Relaxed point defects in YB4 (P4/mbm)

Each is one defect in a periodic cell, named by the atoms that it adds and removes. Nearby atoms may have rearranged, and its site needn't be the most stable one. Unless it was free, the lattice is the bulk crystal's, which may come from another functional.

One interstitial H atom (B32HY8), relaxed in r2SCAN with the lattice free:
41
Lattice="-0.0104 0.0104 8.0502 7.0855 0.0252 20.1163 0.0252 7.0856 -20.1163" pbc="T T T"
B 1.284 6.815 -14.101
B 0.035 7.091 -12.908
B 1.278 6.815 -10.072
Y 1.323 4.849 -8.064
B 2.96 6.479 -6.058
B 0.651 2.917 -5.96
H 0.706 2.862 -4.595
Y 1.327 4.858 -4.018
B 0.291 1.247 -2.021
B 0.637 2.931 -1.95
B 2.322 3.277 -2.021
B 3.301 4.796 -2.035
B 2.953 6.483 -2.032
Y 4.874 5.805 -0.028
B 0.013 0.003 0.792
B 3.565 3.555 0.792
B 0.281 1.228 1.97
B 2.341 3.287 1.97
B 3.304 4.808 1.988
B 0.014 0.005 3.183
B 3.564 3.554 3.183
Y 2.281 1.287 4.01
Y 4.875 5.804 4.019
B 0.015 0.018 4.82
B 3.551 3.553 4.82
B 3.839 2.309 6.015
B 4.808 3.833 6.009
B 6.846 5.871 6.009
B 3.563 3.559 7.208
Y 2.275 1.294 8.011
B 3.839 2.316 10.044
B 4.807 3.839 10.042
B 6.494 4.185 10.033
B 6.84 5.872 10.042
Y 5.805 2.27 12.052
B 6.464 4.215 13.994
B 4.175 0.633 14.058
Y 5.795 2.267 16.098
B 5.858 0.292 18.082
B 4.171 0.64 18.084
B 5.846 0.29 22.104

One interstitial He atom (B64HeY16), relaxed in r2SCAN with the lattice free:
81
Lattice="-7.1178 -7.1178 0 -7.0979 7.0979 0 -7.1079 -0.0099 -8.0591" pbc="T T T"
Y -15.516 -4.886 -8.056
Y -12.918 -2.289 -8.056
Y -16.438 -1.398 -8.056
Y -9.355 -1.318 -8.056
He -16.874 0.854 -8.056
Y -19.126 1.29 -8.056
Y -11.948 1.275 -8.056
Y -15.361 2.366 -8.056
Y -12.874 4.853 -8.056
B -10.641 -3.61 -7.237
B -14.239 -0.012 -7.237
B -7.091 -0.015 -7.236
B -10.644 3.538 -7.236
B -10.928 -2.335 -6.055
B -11.276 -0.646 -6.053
B -12.964 -0.298 -6.055
B -10.033 0.596 -6.067
B -10.385 -4.838 -6.002
B -13.587 -4.199 -6.049
B -11.901 -3.85 -6.038
B -9.406 -3.298 -6.036
B -14.829 -2.957 -6.049
B -14.48 -1.272 -6.038
B -7.365 -1.262 -6.039
B -18.37 -0.643 -6.021
B -5.846 -0.286 -6.031
B -15.468 0.245 -6.002
B -8.346 0.256 -6.047
B -13.928 1.224 -6.037
B -6.823 1.234 -6.042
B -10.374 2.283 -6.047
B -13.572 2.912 -6.037
B -11.892 3.265 -6.039
B -9.395 3.807 -6.042
B -14.816 4.155 -6.037
B -10.915 4.783 -6.031
B -17.147 0.581 -5.832
B -10.654 -3.575 -4.845
B -14.205 -0.024 -4.845
B -7.097 -0.014 -4.846
B -10.644 3.533 -4.846
Y -9.356 -1.316 -4.055
Y -11.946 1.274 -4.055
Y -8.398 -4.867 -4.01
Y -12.916 -2.286 -4.033
Y -4.838 1.284 -3.999
Y -8.388 2.241 -4.044
Y -12.906 4.821 -4.021
Y -9.346 5.792 -3.999
B -10.654 -3.575 -3.208
B -14.205 -0.024 -3.208
B -7.097 -0.014 -3.209
B -10.644 3.532 -3.209
B -10.039 0.591 -2.221
B -8.36 0.255 -2.052
B -10.375 2.27 -2.052
B -10.384 -4.825 -2.007
B -6.479 -4.189 -2.005
B -11.902 -3.843 -2.014
B -9.405 -3.301 -2.011
B -7.721 -2.948 -2.005
B -10.925 -2.324 -2.023
B -14.473 -1.272 -2.014
B -7.372 -1.262 -2.015
B -11.262 -0.633 -2.033
B -4.168 -0.636 -2
B -12.954 -0.296 -2.023
B -5.856 -0.288 -1.999
B -15.454 0.246 -2.007
B -2.925 0.606 -1.987
B -13.931 1.225 -2.011
B -6.82 1.234 -2.017
B -6.464 2.922 -2.017
B -11.891 3.257 -2.015
B -9.396 3.81 -2.017
B -7.708 4.165 -2.017
B -10.918 4.773 -1.999
B -10.654 -3.57 -0.817
B -14.199 -0.025 -0.817
B -7.131 -0.002 -0.817
B -10.631 3.498 -0.817

One interstitial N atom (B64NY16), relaxed in r2SCAN with the lattice free:
81
Lattice="-7.1117 -7.1117 0 -7.1338 7.1338 0 7.1227 -0.0111 -8.0736" pbc="T T T"
B -3.55 -3.55 -7.285
B -7.089 -0.011 -7.285
B -0.008 -0.008 -7.285
B -3.547 3.531 -7.285
B -3.274 -4.784 -6.132
B 0.642 -4.2 -6.081
B -4.796 -3.831 -6.084
B -2.296 -3.284 -6.08
B -0.605 -2.953 -6.081
B -3.817 -2.31 -6.072
B -7.37 -1.257 -6.084
B -0.274 -1.262 -6.08
B 2.907 -0.688 -6.104
B -5.849 -0.278 -6.072
B 1.227 -0.284 -6.132
B -8.323 0.265 -6.132
B -1.248 0.259 -6.072
B 4.242 0.647 -6.104
B -6.823 1.243 -6.08
B 0.273 1.238 -6.084
B -3.28 2.291 -6.072
B 0.626 2.928 -6.079
B -4.801 3.265 -6.08
B -2.301 3.812 -6.084
B -0.611 4.165 -6.079
B -3.823 4.765 -6.132
B -4.166 -0.627 -6.047
B -2.931 0.608 -6.047
B -3.543 -3.581 -4.886
B -7.12 -0.004 -4.886
B 0.023 -0.015 -4.886
N 3.574 -0.021 -4.901
B -3.554 3.562 -4.886
Y -8.408 2.264 -4.055
Y -5.822 4.85 -4.055
Y -4.919 -5.75 -3.954
Y -5.792 -2.253 -4.049
Y -9.289 -1.381 -3.954
Y -2.246 -1.312 -4.049
Y -4.851 1.293 -4.049
Y -1.305 2.234 -4.049
B -3.544 -3.58 -3.24
B -7.119 -0.005 -3.24
B 0.023 -0.014 -3.24
B -3.553 3.562 -3.24
B -6.494 2.936 -2.062
B -7.737 4.179 -2.062
B -3.264 -4.825 -2.026
B -6.486 -4.184 -2.004
B -4.793 -3.834 -2.028
B -2.291 -3.3 -2.046
B -7.723 -2.947 -2.004
B -3.817 -2.319 -2.04
B -7.373 -1.254 -2.028
B -0.258 -1.267 -2.046
B -4.171 -0.633 -2.034
B -5.858 -0.278 -2.04
B 1.267 -0.294 -2.026
B -8.364 0.275 -2.026
B -1.239 0.259 -2.04
B -2.925 0.614 -2.034
B -6.839 1.248 -2.046
B 0.276 1.236 -2.028
B -3.28 2.3 -2.04
B -4.806 3.281 -2.046
B -2.303 3.815 -2.028
B -3.833 4.806 -2.026
B -11.29 -0.618 -1.926
B -10.052 0.621 -1.926
B -3.537 -3.57 -0.844
B -7.109 0.002 -0.844
B 0.012 -0.021 -0.844
B -3.56 3.551 -0.844
Y -2.239 -1.319 -0.065
Y -4.858 1.3 -0.065
Y -8.396 -4.857 -0.037
Y -5.812 -2.273 -0.037
Y -9.379 -1.291 -0.011
Y -11.964 1.294 -0.011
Y -8.411 2.261 -0.034
Y -5.819 4.853 -0.034

One interstitial Al atom (AlB64Y16, net moment 0.3 μB), relaxed in r2SCAN with the lattice free:
81
Lattice="-7.0968 -7.0968 0 -7.1988 7.1987 0 7.1478 -0.051 -8.0661" pbc="T T T"
B -3.531 -3.575 -7.248
B 0.036 -0.008 -7.248
B -7.172 0.066 -7.248
B -3.605 3.633 -7.248
B -4.796 -3.812 -6.062
B -3.801 -2.306 -6.055
B -7.409 -1.199 -6.062
B -5.903 -0.204 -6.055
B -1.234 0.262 -6.055
B 0.272 1.257 -6.062
B -3.335 2.363 -6.055
B 0.604 2.954 -6.059
B -2.34 3.869 -6.062
B -0.643 4.201 -6.059
B -3.27 -4.816 -6.038
B 0.651 -4.19 -6.008
B -2.284 -3.306 -6.027
B -0.589 -2.951 -6.008
B -0.234 -1.255 -6.027
B -4.208 -0.611 -5.988
B 2.964 -0.637 -6.038
B 1.277 -0.269 -6.038
B -8.413 0.327 -6.038
B 4.195 0.593 -6.038
B -2.929 0.668 -5.988
B -6.903 1.313 -6.027
B -4.852 3.363 -6.027
B -3.867 4.874 -6.038
B -3.547 -3.557 -4.854
B 0.018 0.007 -4.854
B -7.154 0.05 -4.854
B -3.59 3.615 -4.854
Y -5.817 -2.22 -4.063
Y -1.319 2.278 -4.063
Y -4.833 -5.804 -4.031
Y -2.253 -1.287 -4.046
Y -9.401 -1.236 -4.031
Y -4.884 1.344 -4.046
Y -8.467 2.329 -4.014
Y -5.868 4.927 -4.014
B -3.539 -3.533 -3.223
B -0.006 -0.001 -3.223
B -7.13 0.058 -3.223
B -3.598 3.591 -3.223
B -6.497 -4.139 -2.069
B -7.736 -2.9 -2.069
B -11.355 -0.56 -2.089
B -10.077 0.719 -2.089
B -3.284 -4.785 -2.021
B -4.801 -3.784 -2.05
B -2.29 -3.279 -2.015
B -3.816 -2.274 -2.039
B -7.381 -1.204 -2.05
B -0.261 -1.25 -2.015
B -4.183 -0.586 -2.038
B 1.245 -0.255 -2.021
B -5.871 -0.219 -2.039
B -8.382 0.313 -2.021
B -1.265 0.276 -2.039
B -2.953 0.644 -2.038
B -6.876 1.308 -2.015
B 0.245 1.262 -2.05
B -3.321 2.332 -2.039
B -6.544 3.005 -2.017
B -4.847 3.336 -2.015
B -2.335 3.842 -2.05
B -7.791 4.252 -2.017
B -3.852 4.842 -2.021
B -3.554 -3.515 -0.828
B -7.112 0.043 -0.828
B -0.025 0.015 -0.828
B -3.582 3.572 -0.828
Y -8.474 -4.877 -0.005
Y -5.759 -2.162 -0.005
Y -8.948 -1.689 -0.005
Y -2.255 -1.284 -0.005
Al -10.716 0.08 -0.005
Y -4.881 1.342 -0.005
Y -12.484 1.848 -0.005
Y -8.515 2.281 -0.005
Y -5.821 4.975 -0.005

One interstitial O atom (B64OY16), relaxed in r2SCAN with the lattice free:
81
Lattice="-7.1231 -7.1231 0 -7.1236 7.1236 0 7.1233 -0.0002 -8.0679" pbc="T T T"
B -3.568 -3.546 -7.252
B -7.105 -0.009 -7.252
B -0.014 0.008 -7.252
B -3.551 3.546 -7.252
O -3.56 0 -7.155
B -3.287 -4.818 -6.062
B 0.623 -4.183 -6.07
B -4.809 -3.852 -6.054
B -2.307 -3.297 -6.059
B -0.619 -2.941 -6.07
B -0.263 -1.253 -6.059
B -7.412 -1.249 -6.054
B 2.941 -0.623 -6.072
B 1.258 -0.273 -6.062
B -8.378 0.273 -6.062
B 4.186 0.622 -6.072
B 0.292 1.249 -6.054
B -6.856 1.252 -6.059
B -4.812 3.296 -6.059
B -2.311 3.852 -6.054
B -3.833 4.818 -6.062
B -3.834 -2.345 -6.018
B -4.244 -0.684 -6
B -5.904 -0.275 -6.018
B -1.215 0.274 -6.018
B -2.876 0.684 -6
B -3.285 2.344 -6.018
B 0.626 2.937 -6.05
B -0.622 4.185 -6.05
B -3.555 -3.569 -4.856
B -7.129 0.005 -4.856
B 0.01 -0.005 -4.856
B -3.565 3.569 -4.856
Y 2.268 1.296 -4.056
Y -2.264 5.827 -4.056
Y -1.3 -4.864 -4.04
Y -5.843 -2.284 -4.003
Y 1.304 -2.26 -4.04
Y -2.253 -1.307 -4.002
Y -4.866 1.306 -4.002
Y -1.276 2.283 -4.003
B -3.553 -3.557 -3.223
B -7.117 0.007 -3.223
B -0.003 -0.007 -3.223
B -3.566 3.557 -3.223
B -11.303 -0.62 -2.084
B -10.063 0.62 -2.084
B -3.277 -4.813 -2.039
B -6.497 -4.186 -2.041
B -4.807 -3.829 -2.031
B -2.306 -3.288 -2.025
B -7.746 -2.937 -2.041
B -3.832 -2.309 -2.022
B -0.272 -1.254 -2.025
B -7.388 -1.248 -2.031
B -4.182 -0.623 -2.032
B -5.869 -0.272 -2.022
B 1.253 -0.283 -2.039
B -8.373 0.283 -2.039
B -1.251 0.272 -2.022
B -2.937 0.622 -2.032
B 0.269 1.247 -2.031
B -6.848 1.253 -2.025
B -3.288 2.309 -2.022
B -6.499 2.939 -2.014
B -4.813 3.288 -2.025
B -2.312 3.828 -2.031
B -7.744 4.184 -2.014
B -3.843 4.813 -2.039
B -3.555 -3.567 -0.828
B -7.127 0.004 -0.828
B 0.007 -0.004 -0.828
B -3.564 3.567 -0.828
Y -9.294 -1.389 -0.156
Y -12.072 1.389 -0.156
Y -8.434 -4.875 -0.012
Y -5.808 -2.249 -0.012
Y -2.261 -1.299 -0.01
Y -4.858 1.298 -0.01
Y -8.385 2.298 -0.022
Y -5.858 4.825 -0.022

One interstitial C atom (B64CY16), relaxed in r2SCAN with the lattice free:
81
Lattice="-7.1226 -7.0715 -0.0147 -7.1459 7.0949 -0.0636 -0.0326 -7.0555 -8.0612" pbc="T T T"
Y -9.44 -8.338 -8.104
Y -12.019 -5.739 -8.129
B -7.264 -7.022 -7.333
B -3.586 -3.574 -7.266
B -10.707 -3.438 -7.297
B -7.153 0.027 -7.327
B -4.373 -7.595 -6.575
B -5.999 -7.287 -6.257
B -6.502 -11.197 -6.064
B -7.77 -9.986 -6.087
B -7.445 -8.295 -6.118
B -11.34 -7.681 -6.107
B -8.436 -6.77 -6.093
B -10.119 -6.426 -6.092
B -6.908 -5.797 -6.122
B -10.447 -4.726 -6.115
B -6.53 -4.129 -6.11
B -4.84 -3.813 -6.077
B -11.955 -3.717 -6.098
B -2.331 -3.293 -6.068
B -9.435 -3.226 -6.101
B -7.749 -2.901 -6.103
B -3.855 -2.307 -6.074
B -7.412 -1.224 -6.122
B -5.903 -0.25 -6.12
B -8.399 0.278 -6.148
B -6.879 1.279 -6.119
B -2.962 -6.533 -6.043
B -3.338 -4.82 -6.042
B -10.896 -2.172 -6.013
C -3.773 -7.798 -5.208
B -7.122 -7.054 -4.922
B -3.578 -3.556 -4.87
B -10.679 -3.532 -4.894
B -7.159 0.023 -4.928
Y -9.382 -8.354 -4.08
Y -11.993 -5.756 -4.112
Y -8.429 -4.828 -4.076
Y -12.93 -2.199 -4.09
Y -5.811 -2.234 -4.074
Y -8.43 2.274 -4.087
Y -4.83 -5.85 -4.041
Y -9.281 -1.367 -3.914
B -7.086 -7.072 -3.272
B -10.682 -3.53 -3.259
B -7.13 0.014 -3.281
B -3.563 -3.551 -3.23
B -7.384 -8.313 -2.062
B -8.353 -6.795 -2.074
B -6.83 -5.824 -2.056
B -10.404 -4.78 -2.076
B -11.935 -3.8 -2.075
B -7.736 -2.917 -2.053
B -3.833 -2.287 -2.053
B -7.379 -1.23 -2.066
B -4.184 -0.608 -2.111
B -5.873 -0.254 -2.084
B -8.374 0.299 -2.075
B -2.925 0.618 -2.077
B -6.861 1.266 -2.087
B -6.507 2.943 -2.088
B -7.757 4.177 -2.095
B -5.848 -7.346 -2.037
B -3.275 -4.78 -2.012
B -6.49 -4.147 -2.033
B -4.803 -3.809 -2.027
B -9.431 -3.273 -2.046
B -2.303 -3.265 -2.044
B -10.957 -2.288 -2.039
B -11.307 -0.605 -1.982
B -10.066 0.631 -2.039
B -7.104 -7.071 -0.861
B -10.687 -3.554 -0.86
B -7.147 0.026 -0.891
B -3.552 -3.503 -0.824
Y -8.392 -4.82 -0.073
Y -5.825 -2.232 -0.053
Y -2.24 -1.274 -0.11
Y -4.911 1.321 -0.146
Y -8.447 2.282 -0.078
Y -5.814 4.838 -0.06
